Relaxed structures from a DFT study of Mg on In's site next to a vacancy of O in In2O3 (Ia-3)

They can include metastable forms and reference structures, such as a clean host or a free molecule. Learned potentials proposed many of the starting structures, and made any amorphous part.

A periodic cell (In63MgO95, charge +2, net moment 1 μB), relaxed in HSE06:
159
Lattice="-10.1395 0 10.1395 -10.1395 0 -10.1395 0 -10.1395 -10.1395" pbc="T T T"
In -10.473 -10.137 -17.744
O -8.931 -9.02 -16.778
O -11.696 -8.936 -16.327
In -10.139 -7.6 -15.55
In -7.614 -9.81 -15.216
O -13.634 -8.945 -14.066
O -9.037 -8.58 -13.997
O -11.266 -6.663 -13.984
O -6.248 -9.042 -13.663
In -7.567 -7.61 -12.707
In -10.496 -5.049 -12.695
In -12.704 -7.598 -12.648
O -8.903 -6.138 -11.736
O -11.312 -9.027 -11.438
O -3.948 -8.582 -11.361
O -8.536 -8.933 -11.283
O -14.105 -8.609 -11.33
O -6.18 -6.637 -11.34
O -11.257 -3.515 -11.334
O -11.698 -6.279 -11.242
In -10.046 -7.533 -10.631
In -12.782 -9.915 -10.159
In -2.52 -9.798 -10.147
In -7.585 -5.407 -10.15
In -12.674 -4.719 -10.132
In -15.21 -7.584 -9.819
In -5.052 -7.604 -9.815
In -10.143 -2.541 -9.799
O -16.729 -8.948 -9.037
O -6.607 -8.938 -9.043
O -1.1 -8.569 -8.95
O -13.611 -6.293 -9.002
O -3.521 -6.251 -9.022
O -8.596 -3.942 -9.016
O -11.696 -1.192 -9.018
O -9.179 -6.78 -8.924
O -14.089 -3.508 -8.945
O -13.907 -9.015 -8.576
O -3.861 -9.016 -8.59
O -16.393 -6.176 -8.593
O -6.311 -6.189 -8.586
O -11.34 -3.954 -8.57
O -8.939 -1.138 -8.572
In -17.735 -7.593 -7.606
In -7.601 -7.646 -7.642
In -2.526 -7.6 -7.611
In -9.837 -5.098 -7.612
In -4.741 -5.074 -7.603
In -14.886 -5.03 -7.618
In -7.619 -2.563 -7.603
In -12.663 -2.522 -7.597
In -12.823 -7.573 -7.458
O -8.886 -9.313 -6.824
O -11.404 -6.186 -6.633
O -1.197 -6.168 -6.63
O -16.408 -3.95 -6.633
O -6.29 -3.982 -6.637
O -13.988 -1.102 -6.631
O -11.605 -8.961 -6.395
O -16.31 -8.585 -6.282
O -6.207 -8.582 -6.272
O -3.961 -6.645 -6.27
O -9.044 -3.565 -6.257
O -14.171 -6.58 -6.224
O -8.629 -6.372 -6.223
O -18.714 -6.261 -6.188
O -13.641 -3.862 -6.185
O -3.532 -3.877 -6.181
O -11.233 -1.56 -6.241
O -6.654 -1.215 -6.185
In -10.224 -7.589 -5.413
In -15.194 -2.536 -5.405
In -5.087 -2.544 -5.407
In -7.563 -9.847 -5.063
In -2.551 -5.419 -5.071
In -7.628 -4.755 -5.078
In -17.745 -4.723 -5.074
In -12.657 -0.33 -5.063
In -12.709 -5.367 -5.026
In -15.226 -7.615 -4.711
In -5.074 -7.607 -4.737
In -10.128 -2.529 -4.713
O -13.595 -8.931 -4.018
O -9.037 -8.602 -4.003
O -16.774 -6.266 -3.963
O -6.657 -6.274 -3.981
O -1.582 -3.889 -3.952
O -11.271 -6.614 -3.874
O -11.699 -3.854 -3.94
O -16.323 -3.507 -3.874
O -6.199 -3.518 -3.877
O -14.082 -1.563 -3.877
O -3.954 -1.562 -3.888
O -8.576 -1.197 -3.926
O -6.271 -9.021 -3.513
O -14.019 -6.191 -3.492
O -3.891 -6.194 -3.5
O -19.09 -3.956 -3.512
O -8.947 -3.952 -3.494
O -11.337 -1.07 -3.452
In -7.615 -7.6 -2.563
In -14.893 -0.02 -2.561
In -12.672 -7.599 -2.529
In -15.553 -5.066 -2.541
In -5.422 -5.065 -2.542
In -10.483 -5.05 -2.511
In -17.753 -2.54 -2.538
In -12.681 -2.544 -2.538
In -7.597 -2.537 -2.524
In -2.542 -2.537 -2.539
In -9.783 -0.006 -2.499
In -4.709 -0.014 -2.55
O -11.321 -9.011 -1.577
O -8.944 -6.191 -1.581
O -14.018 -3.967 -1.564
O -3.875 -3.964 -1.561
O -16.413 -1.121 -1.571
O -6.259 -1.113 -1.568
O -8.566 -8.947 -1.159
O -6.187 -6.632 -1.214
O -11.259 -3.47 -1.175
O -19.168 -1.57 -1.191
O -11.701 -6.246 -1.109
O -16.784 -3.876 -1.12
O -6.637 -3.871 -1.11
O -9.011 -1.54 -1.127
O -13.685 -1.247 -1.125
O -3.494 -1.197 -1.119
In -10.133 -7.598 -0.347
In -15.24 -2.565 -0.341
In -5.063 -2.532 -0.346
In -7.615 -5.393 -0.006
In -12.679 -4.713 0.006
In -17.745 -0.346 -0.01
In -7.575 -0.335 0.016
In -10.164 -2.484 0.369
O -8.593 -3.818 1.112
O -9.014 -6.608 1.189
O -14.094 -3.488 1.201
O -16.336 -1.575 1.195
O -6.17 -1.562 1.199
O -11.627 -1.031 1.18
O -11.341 -3.895 1.575
O -8.896 -0.993 1.694
In -9.8 -5.045 2.54
In -15.57 -0.015 2.533
In -5.383 -0.002 2.531
In -12.693 -2.523 2.551
In -7.588 -2.521 2.551
Mg -10.488 -0.262 2.715
O -14.03 -1.098 3.49
O -9.021 -3.493 3.874
O -11.298 -1.615 3.918
O -6.587 -1.207 3.965
In -12.662 -0.351 5.042
In -10.149 -2.55 5.422
O -8.574 -1.203 6.189
O -11.338 -1.113 6.634
In -9.8 -0.011 7.594

A periodic cell (In63MgO95, charge +1), relaxed in HSE06:
159
Lattice="-10.1395 0 10.1395 -10.1395 0 -10.1395 0 -10.1395 -10.1395" pbc="T T T"
In -10.41 -10.073 -17.665
O -8.897 -9.02 -16.744
O -11.682 -8.941 -16.296
In -10.127 -7.58 -15.531
In -7.571 -9.794 -15.174
O -13.646 -8.937 -14.094
O -9.019 -8.571 -14.01
O -11.26 -6.63 -14.014
O -6.25 -9.027 -13.626
In -14.865 -10.132 -12.674
In -12.68 -7.597 -12.669
In -7.599 -7.609 -12.669
In -10.484 -5.078 -12.691
In -4.688 -10.121 -12.634
O -11.337 -9.027 -11.719
O -8.948 -6.185 -11.703
O -3.974 -8.53 -11.366
O -8.576 -8.948 -11.255
O -14.092 -8.572 -11.332
O -6.182 -6.64 -11.333
O -11.23 -3.508 -11.318
O -11.706 -6.252 -11.244
In -10.139 -7.608 -10.485
Mg -2.651 -9.587 -10.279
In -12.675 -9.8 -10.146
In -7.571 -5.456 -10.145
In -12.681 -4.716 -10.137
In -9.946 -2.699 -9.894
In -15.216 -7.611 -9.801
In -5.061 -7.62 -9.794
O -16.793 -8.956 -9.019
O -6.648 -8.947 -9.029
O -1.168 -8.847 -8.985
O -11.263 -8.573 -8.953
O -3.484 -6.277 -9.016
O -13.649 -6.246 -9.018
O -8.505 -3.926 -8.989
O -9.032 -6.628 -8.941
O -14.058 -3.496 -8.894
O -14.027 -9.024 -8.58
O -3.873 -9.048 -8.609
O -16.422 -6.194 -8.582
O -6.251 -6.2 -8.566
O -11.3 -3.783 -8.584
O -9.115 -1.169 -8.633
In -15.559 -10.136 -7.599
In -5.402 -10.136 -7.628
In -2.549 -7.666 -7.623
In -17.737 -7.598 -7.6
In -12.678 -7.608 -7.611
In -7.601 -7.61 -7.603
In -14.899 -5.104 -7.587
In -9.782 -5.07 -7.586
In -4.717 -5.082 -7.596
In -7.596 -2.538 -7.574
In -12.722 -2.671 -7.449
O -1.201 -6.224 -6.658
O -11.347 -6.143 -6.665
O -13.993 -1.14 -6.654
O -8.947 -9.02 -6.643
O -16.416 -3.959 -6.638
O -6.26 -3.958 -6.619
O -11.262 -1.553 -6.39
O -16.315 -8.572 -6.26
O -6.179 -8.578 -6.266
O -14.092 -6.651 -6.265
O -3.944 -6.65 -6.26
O -9.03 -3.489 -6.263
O -11.702 -8.929 -6.191
O -18.717 -6.263 -6.191
O -8.573 -6.256 -6.18
O -3.5 -3.876 -6.183
O -6.644 -1.195 -6.184
O -13.701 -3.922 -6.106
In -10.136 -7.601 -5.421
In -15.252 -2.523 -5.398
In -5.056 -2.535 -5.391
In -7.602 -9.791 -5.076
In -2.536 -5.415 -5.073
In -17.756 -4.732 -5.07
In -7.593 -4.728 -5.052
In -12.693 -0.326 -5.074
In -12.674 -5.443 -5.042
In -15.203 -7.612 -4.715
In -5.075 -7.596 -4.723
In -10.126 -2.533 -4.724
O -13.633 -8.941 -3.963
O -16.777 -6.266 -3.955
O -11.695 -3.864 -3.978
O -8.566 -1.197 -3.951
O -9.02 -8.564 -3.886
O -11.242 -6.624 -3.883
O -6.629 -6.259 -3.944
O -1.578 -3.869 -3.932
O -16.329 -3.512 -3.876
O -6.173 -3.499 -3.862
O -14.097 -1.558 -3.889
O -3.951 -1.551 -3.835
O -11.328 -1.114 -3.566
O -6.265 -9.022 -3.502
O -14.014 -6.186 -3.5
O -3.874 -6.174 -3.492
O -19.088 -3.954 -3.508
O -8.935 -3.952 -3.498
In -9.818 -10.114 -2.552
In -17.727 -2.526 -2.568
In -12.664 -7.601 -2.538
In -7.608 -7.602 -2.537
In -15.555 -5.076 -2.533
In -10.471 -5.072 -2.524
In -5.402 -5.059 -2.512
In -12.679 -2.539 -2.549
In -7.582 -2.535 -2.517
In -2.521 -2.487 -2.493
In -9.795 0 -2.54
O -11.351 -9.011 -1.581
O -8.95 -6.204 -1.557
O -14.019 -3.955 -1.57
O -16.394 -1.117 -1.567
O -6.224 -1.109 -1.551
O -3.859 -3.926 -1.536
O -6.186 -6.638 -1.191
O -11.259 -3.498 -1.209
O -19.136 -1.571 -1.224
O -9.017 -1.567 -1.199
O -8.579 -8.96 -1.126
O -11.697 -6.267 -1.099
O -16.791 -3.876 -1.118
O -6.613 -3.869 -1.093
O -13.642 -1.198 -1.127
O -3.379 -1.162 -0.973
In -10.173 -7.669 -0.333
In -15.221 -2.541 -0.346
In -5.021 -2.491 -0.32
In -7.624 -5.422 -0.013
In -12.68 -4.729 -0.001
In -17.747 -0.335 -0.023
In -7.603 -0.347 0
In -10.146 -2.537 0.338
O -8.59 -3.899 1.111
O -11.711 -1.193 1.113
O -9.072 -6.689 1.2
O -14.114 -3.501 1.195
O -16.391 -1.565 1.192
O -6.187 -1.576 1.201
O -11.347 -3.95 1.561
O -8.95 -1.126 1.561
In -9.816 -5.081 2.524
In -12.681 -2.532 2.532
In -7.616 -2.543 2.528
In -10.484 0 2.53
O -14.028 -1.117 3.515
O -9.038 -3.511 3.87
O -11.265 -1.558 3.874
O -6.629 -1.191 3.945
In -12.674 -0.335 5.07
In -10.149 -2.536 5.409
O -8.577 -1.188 6.174
O -11.33 -1.113 6.629

A periodic cell (In63MgO95, charge +2, net moment 1 μB), relaxed in DD-r2SCAN (23.2% exact exchange):
159
Lattice="-10.079 0 10.079 -10.079 0 -10.079 0 -10.079 -10.079" pbc="T T T"
In -10.413 -10.076 -17.636
O -8.879 -8.971 -16.675
O -11.631 -8.88 -16.226
In -10.079 -7.555 -15.455
In -7.567 -9.751 -15.125
O -13.554 -8.888 -13.982
O -8.986 -8.526 -13.908
O -11.195 -6.623 -13.896
O -6.211 -8.99 -13.581
In -12.624 -7.554 -12.569
In -7.523 -7.566 -12.626
In -10.433 -5.02 -12.616
O -8.851 -6.101 -11.659
O -11.247 -8.976 -11.372
O -14.022 -8.555 -11.258
O -3.933 -8.53 -11.294
O -6.143 -6.598 -11.27
O -11.187 -3.493 -11.267
O -8.486 -8.879 -11.206
O -11.627 -6.243 -11.167
In -9.988 -7.492 -10.558
In -12.709 -9.852 -10.092
In -2.509 -9.74 -10.085
In -7.544 -5.372 -10.09
In -12.599 -4.689 -10.071
In -5.027 -7.56 -9.754
In -15.116 -7.536 -9.754
In -10.084 -2.524 -9.737
O -16.629 -8.894 -8.985
O -6.589 -8.88 -8.974
O -3.502 -6.215 -8.97
O -8.546 -3.915 -8.963
O -11.631 -1.186 -8.966
O -1.099 -8.52 -8.894
O -9.129 -6.741 -8.854
O -13.523 -6.255 -8.945
O -14.009 -3.484 -8.889
O -13.825 -8.956 -8.515
O -3.846 -8.963 -8.537
O -16.293 -6.141 -8.536
O -6.271 -6.138 -8.535
O -11.278 -3.93 -8.516
O -8.886 -1.127 -8.519
In -17.63 -7.551 -7.559
In -7.539 -7.567 -7.584
In -2.514 -7.553 -7.565
In -9.783 -5.06 -7.561
In -14.799 -4.999 -7.569
In -4.708 -5.037 -7.556
In -12.594 -2.503 -7.552
In -7.573 -2.545 -7.556
In -12.737 -7.524 -7.41
O -8.838 -9.253 -6.759
O -11.34 -6.134 -6.579
O -1.193 -6.13 -6.589
O -6.254 -3.959 -6.596
O -16.315 -3.924 -6.595
O -13.912 -1.089 -6.59
O -11.502 -8.902 -6.362
O -16.21 -8.531 -6.244
O -6.177 -8.526 -6.224
O -3.943 -6.604 -6.233
O -14.085 -6.539 -6.185
O -8.578 -6.331 -6.173
O -8.993 -3.538 -6.222
O -11.17 -1.551 -6.208
O -18.602 -6.229 -6.147
O -13.564 -3.831 -6.144
O -3.507 -3.849 -6.14
O -6.611 -1.208 -6.147
In -10.171 -7.516 -5.355
In -15.113 -2.517 -5.374
In -5.053 -2.524 -5.374
In -7.497 -9.791 -5
In -2.534 -5.384 -5.039
In -12.641 -5.324 -4.988
In -17.64 -4.695 -5.045
In -7.581 -4.72 -5.043
In -12.587 -0.327 -5.033
In -15.135 -7.567 -4.682
In -5.04 -7.556 -4.702
In -10.07 -2.51 -4.687
O -13.505 -8.869 -4.001
O -8.983 -8.549 -3.981
O -6.616 -6.235 -3.956
O -16.676 -6.228 -3.938
O -1.572 -3.863 -3.928
O -11.631 -3.823 -3.915
O -6.157 -3.491 -3.852
O -14.006 -1.553 -3.851
O -3.928 -1.548 -3.864
O -8.526 -1.19 -3.917
O -11.207 -6.562 -3.832
O -16.226 -3.483 -3.848
O -6.23 -8.962 -3.476
O -13.937 -6.15 -3.466
O -3.862 -6.152 -3.475
O -18.974 -3.936 -3.487
O -8.892 -3.931 -3.475
O -11.277 -1.057 -3.433
In -12.601 -7.548 -2.505
In -7.571 -7.547 -2.542
In -15.463 -5.034 -2.523
In -10.419 -5.008 -2.484
In -5.388 -5.03 -2.524
In -17.649 -2.527 -2.518
In -12.605 -2.525 -2.518
In -7.553 -2.517 -2.511
In -2.526 -2.52 -2.524
In -14.801 -0.02 -2.537
In -9.727 -0.006 -2.487
In -4.682 -0.014 -2.535
O -11.258 -8.958 -1.566
O -8.89 -6.151 -1.569
O -13.933 -3.944 -1.552
O -3.848 -3.941 -1.552
O -16.32 -1.111 -1.561
O -6.224 -1.099 -1.555
O -8.516 -8.892 -1.152
O -6.145 -6.593 -1.205
O -11.189 -3.441 -1.162
O -19.058 -1.56 -1.182
O -8.963 -1.538 -1.152
O -11.631 -6.209 -1.091
O -16.686 -3.851 -1.108
O -6.596 -3.845 -1.102
O -13.606 -1.239 -1.115
O -3.473 -1.191 -1.109
In -10.074 -7.554 -0.342
In -15.149 -2.549 -0.337
In -5.036 -2.514 -0.343
In -7.566 -5.367 -0.004
In -12.599 -4.68 0.013
In -17.64 -0.341 -0.007
In -7.549 -0.343 0.023
In -10.084 -2.464 0.376
O -8.535 -3.827 1.103
O -8.962 -6.587 1.186
O -14.013 -3.464 1.198
O -16.236 -1.566 1.19
O -6.131 -1.551 1.195
O -11.579 -1.028 1.176
O -11.272 -3.874 1.569
O -8.871 -1.048 1.635
In -9.742 -5.023 2.521
In -12.614 -2.503 2.534
In -7.556 -2.511 2.524
In -15.473 -0.013 2.518
In -5.359 0 2.516
Mg -10.411 -0.284 2.675
O -13.939 -1.083 3.473
O -8.972 -3.476 3.852
O -11.223 -1.604 3.894
O -6.565 -1.195 3.939
In -12.576 -0.343 5.009
In -10.087 -2.537 5.39
O -8.522 -1.197 6.157
O -11.27 -1.102 6.596
In -9.745 -0.01 7.553

A periodic cell (In63MgO95, charge +1), relaxed in DD-r2SCAN (23.2% exact exchange):
159
Lattice="-10.079 0 10.079 -10.079 0 -10.079 0 -10.079 -10.079" pbc="T T T"
In -10.345 -10.014 -17.558
O -8.839 -8.969 -16.644
O -11.61 -8.886 -16.197
In -10.064 -7.535 -15.437
In -7.523 -9.735 -15.082
O -13.564 -8.88 -14.014
O -8.966 -8.519 -13.924
O -11.189 -6.591 -13.928
O -6.213 -8.976 -13.542
In -14.777 -10.07 -12.599
In -4.658 -10.061 -12.557
In -12.604 -7.551 -12.593
In -7.552 -7.563 -12.592
In -10.419 -5.048 -12.616
O -11.271 -8.975 -11.649
O -8.891 -6.145 -11.633
O -14.011 -8.519 -11.267
O -3.951 -8.479 -11.299
O -6.141 -6.599 -11.267
O -11.16 -3.489 -11.255
O -8.524 -8.892 -11.184
O -11.635 -6.217 -11.174
In -10.077 -7.563 -10.421
Mg -2.632 -9.532 -10.215
In -12.6 -9.741 -10.085
In -7.525 -5.422 -10.084
In -12.603 -4.689 -10.077
In -9.888 -2.68 -9.839
In -15.125 -7.564 -9.743
In -5.029 -7.573 -9.735
O -16.692 -8.899 -8.967
O -6.608 -8.89 -8.978
O -13.567 -6.211 -8.967
O -3.462 -6.24 -8.965
O -1.155 -8.79 -8.93
O -11.192 -8.52 -8.897
O -8.981 -6.587 -8.885
O -8.452 -3.899 -8.937
O -13.977 -3.476 -8.839
O -3.846 -8.996 -8.556
O -9.055 -1.16 -8.582
O -13.941 -8.972 -8.528
O -16.325 -6.153 -8.531
O -6.214 -6.159 -8.514
O -11.232 -3.759 -8.535
In -15.464 -10.076 -7.554
In -10.42 -10.078 -7.564
In -5.369 -10.075 -7.582
In -17.629 -7.551 -7.554
In -12.603 -7.562 -7.566
In -7.555 -7.563 -7.558
In -2.53 -7.619 -7.578
In -4.689 -5.05 -7.55
In -14.81 -5.072 -7.541
In -9.724 -5.037 -7.542
In -7.55 -2.521 -7.53
In -12.646 -2.651 -7.408
O -8.891 -8.967 -6.605
O -1.195 -6.183 -6.619
O -11.283 -6.1 -6.628
O -16.321 -3.937 -6.599
O -6.224 -3.936 -6.58
O -13.907 -1.129 -6.615
O -11.192 -1.545 -6.351
O -11.632 -8.872 -6.15
O -16.213 -8.52 -6.223
O -6.139 -8.525 -6.231
O -14.01 -6.61 -6.229
O -3.921 -6.611 -6.226
O -18.604 -6.227 -6.151
O -8.979 -3.466 -6.228
O -8.522 -6.219 -6.141
O -13.619 -3.894 -6.069
O -3.478 -3.849 -6.143
O -6.604 -1.189 -6.145
In -10.075 -7.553 -5.389
In -15.16 -2.507 -5.366
In -5.025 -2.519 -5.358
In -7.557 -9.731 -5.046
In -12.598 -5.408 -5.013
In -2.519 -5.382 -5.044
In -17.649 -4.704 -5.04
In -7.548 -4.699 -5.022
In -12.617 -0.322 -5.044
In -15.111 -7.566 -4.686
In -5.044 -7.549 -4.696
In -10.066 -2.516 -4.697
O -11.626 -3.837 -3.957
O -13.55 -8.885 -3.941
O -8.969 -8.511 -3.861
O -11.172 -6.583 -3.858
O -16.677 -6.231 -3.934
O -6.59 -6.222 -3.923
O -1.568 -3.844 -3.912
O -16.227 -3.491 -3.851
O -14.016 -1.548 -3.864
O -8.514 -1.191 -3.93
O -6.133 -3.477 -3.837
O -3.929 -1.542 -3.809
O -6.229 -8.97 -3.482
O -13.927 -6.146 -3.477
O -3.848 -6.133 -3.471
O -18.971 -3.931 -3.486
O -8.88 -3.93 -3.477
O -11.262 -1.103 -3.543
In -17.62 -2.509 -2.554
In -9.76 -10.053 -2.538
In -12.587 -7.555 -2.522
In -7.562 -7.555 -2.522
In -15.461 -5.045 -2.518
In -10.408 -5.04 -2.509
In -5.368 -5.028 -2.498
In -12.603 -2.522 -2.534
In -7.537 -2.519 -2.502
In -2.504 -2.473 -2.48
In -9.737 0 -2.524
O -11.285 -8.96 -1.572
O -13.934 -3.932 -1.561
O -16.299 -1.105 -1.558
O -8.895 -6.162 -1.548
O -3.834 -3.905 -1.528
O -6.187 -1.1 -1.541
O -6.146 -6.597 -1.186
O -11.189 -3.475 -1.204
O -19.026 -1.559 -1.221
O -8.965 -1.557 -1.194
O -8.527 -8.901 -1.116
O -11.627 -6.23 -1.09
O -16.692 -3.848 -1.108
O -6.573 -3.843 -1.082
O -13.561 -1.192 -1.117
O -3.354 -1.159 -0.961
In -10.112 -7.621 -0.33
In -15.13 -2.523 -0.343
In -4.992 -2.478 -0.316
In -7.579 -5.388 -0.013
In -12.604 -4.699 -0.001
In -17.642 -0.331 -0.022
In -7.556 -0.344 0.001
In -10.085 -2.521 0.336
O -8.538 -3.872 1.102
O -11.641 -1.187 1.103
O -9.019 -6.648 1.196
O -14.032 -3.478 1.191
O -16.289 -1.554 1.186
O -6.147 -1.566 1.197
O -11.281 -3.928 1.552
O -8.895 -1.115 1.552
In -9.757 -5.049 2.509
In -12.605 -2.515 2.517
In -7.571 -2.527 2.514
O -13.941 -1.106 3.495
O -8.986 -3.489 3.845
O -11.194 -1.547 3.848
O -6.59 -1.184 3.924
In -12.597 -0.332 5.04
In -10.088 -2.52 5.376
O -8.525 -1.181 6.133
O -11.264 -1.104 6.589

A periodic cell (In63MgO95, charge +2, net moment 1 μB), relaxed in r2SCAN:
159
Lattice="-10.1569 0 10.1569 -10.1569 0 -10.1569 0 -10.1569 -10.1569" pbc="T T T"
In -10.495 -10.152 -17.772
O -8.951 -9.035 -16.804
O -11.725 -8.949 -16.352
In -10.16 -7.612 -15.575
In -7.626 -9.823 -15.239
O -13.66 -8.961 -14.092
O -9.056 -8.59 -14.019
O -11.285 -6.674 -14.007
O -6.264 -9.058 -13.679
In -12.723 -7.616 -12.667
In -7.583 -7.622 -12.722
In -10.512 -5.059 -12.714
O -8.921 -6.151 -11.757
O -11.337 -9.044 -11.474
O -14.132 -8.626 -11.35
O -3.959 -8.59 -11.376
O -6.193 -6.652 -11.355
O -11.276 -3.518 -11.352
O -8.556 -8.952 -11.295
O -11.72 -6.289 -11.258
In -10.071 -7.549 -10.639
In -12.806 -9.932 -10.172
In -2.532 -9.812 -10.16
In -7.602 -5.422 -10.157
In -12.693 -4.728 -10.146
In -15.235 -7.6 -9.83
In -5.076 -7.622 -9.821
In -10.161 -2.543 -9.811
O -16.765 -8.962 -9.045
O -6.645 -8.961 -9.044
O -1.11 -8.578 -8.959
O -13.633 -6.303 -9.017
O -3.526 -6.262 -9.04
O -8.608 -3.938 -9.031
O -14.116 -3.512 -8.958
O -11.724 -1.193 -9.033
O -9.188 -6.774 -8.941
O -13.953 -9.032 -8.595
O -3.879 -9.032 -8.598
O -16.421 -6.188 -8.6
O -6.323 -6.207 -8.587
O -11.362 -3.958 -8.579
O -8.959 -1.133 -8.583
In -7.642 -7.661 -7.627
In -17.766 -7.607 -7.614
In -2.538 -7.611 -7.621
In -9.85 -5.094 -7.612
In -4.748 -5.077 -7.619
In -14.908 -5.043 -7.625
In -7.632 -2.559 -7.613
In -12.69 -2.526 -7.607
In -12.841 -7.595 -7.478
O -8.985 -9.144 -6.685
O -11.406 -6.219 -6.658
O -6.292 -3.976 -6.651
O -1.202 -6.177 -6.642
O -16.435 -3.957 -6.645
O -14.026 -1.106 -6.643
O -11.679 -9.003 -6.407
O -16.336 -8.594 -6.286
O -6.209 -8.591 -6.281
O -3.971 -6.652 -6.278
O -9.06 -3.535 -6.269
O -11.262 -1.56 -6.252
O -14.193 -6.595 -6.236
O -18.746 -6.274 -6.192
O -8.625 -6.315 -6.224
O -13.658 -3.871 -6.191
O -3.523 -3.879 -6.197
O -6.663 -1.21 -6.192
In -10.188 -7.659 -5.464
In -15.232 -2.536 -5.418
In -5.087 -2.546 -5.421
In -7.615 -9.833 -5.082
In -2.555 -5.423 -5.077
In -7.636 -4.752 -5.086
In -17.774 -4.732 -5.079
In -12.687 -0.331 -5.073
In -12.709 -5.395 -5.049
In -15.248 -7.627 -4.716
In -5.086 -7.618 -4.74
In -10.148 -2.528 -4.72
O -13.625 -8.95 -4.013
O -16.8 -6.276 -3.967
O -6.662 -6.28 -3.978
O -1.584 -3.892 -3.958
O -9.056 -8.595 -3.92
O -11.27 -6.655 -3.91
O -11.716 -3.871 -3.947
O -16.35 -3.51 -3.878
O -6.203 -3.515 -3.884
O -14.11 -1.571 -3.885
O -3.958 -1.565 -3.895
O -8.59 -1.195 -3.936
O -6.286 -9.039 -3.52
O -14.033 -6.201 -3.498
O -3.892 -6.204 -3.501
O -19.121 -3.963 -3.515
O -8.959 -3.957 -3.5
O -11.362 -1.075 -3.46
In -7.625 -7.613 -2.553
In -14.924 -0.022 -2.566
In -4.717 -0.01 -2.553
In -12.685 -7.618 -2.543
In -15.577 -5.078 -2.543
In -10.493 -5.072 -2.53
In -5.43 -5.073 -2.546
In -12.704 -2.554 -2.545
In -17.782 -2.543 -2.543
In -7.608 -2.542 -2.533
In -2.544 -2.537 -2.543
In -9.806 -0.002 -2.508
O -11.346 -9.031 -1.569
O -8.957 -6.198 -1.574
O -14.038 -3.978 -1.566
O -3.879 -3.971 -1.565
O -16.444 -1.122 -1.571
O -6.271 -1.113 -1.568
O -6.194 -6.646 -1.21
O -11.271 -3.475 -1.175
O -19.202 -1.575 -1.191
O -9.029 -1.552 -1.159
O -8.579 -8.96 -1.13
O -11.721 -6.257 -1.122
O -16.813 -3.886 -1.119
O -6.646 -3.878 -1.111
O -13.707 -1.253 -1.131
O -3.503 -1.199 -1.116
In -10.152 -7.613 -0.343
In -15.265 -2.57 -0.34
In -5.072 -2.538 -0.345
In -7.623 -5.409 -0.004
In -12.696 -4.722 0.007
In -17.776 -0.345 -0.001
In -7.6 -0.345 0.016
In -10.173 -2.481 0.37
O -8.602 -3.855 1.111
O -9.035 -6.629 1.199
O -14.11 -3.486 1.203
O -16.363 -1.578 1.199
O -6.183 -1.571 1.202
O -11.645 -1.012 1.194
O -11.356 -3.899 1.576
O -8.95 -1.079 1.63
In -9.819 -5.058 2.546
In -7.607 -2.539 2.546
In -15.594 -0.012 2.54
In -5.407 0.001 2.542
In -12.697 -2.508 2.552
Mg -10.431 -0.228 2.733
O -14.052 -1.102 3.497
O -9.035 -3.503 3.882
O -11.287 -1.605 3.916
O -6.631 -1.2 3.965
In -12.679 -0.345 5.044
In -10.164 -2.55 5.432
O -8.59 -1.2 6.199
O -11.359 -1.109 6.65
In -9.816 -0.008 7.62
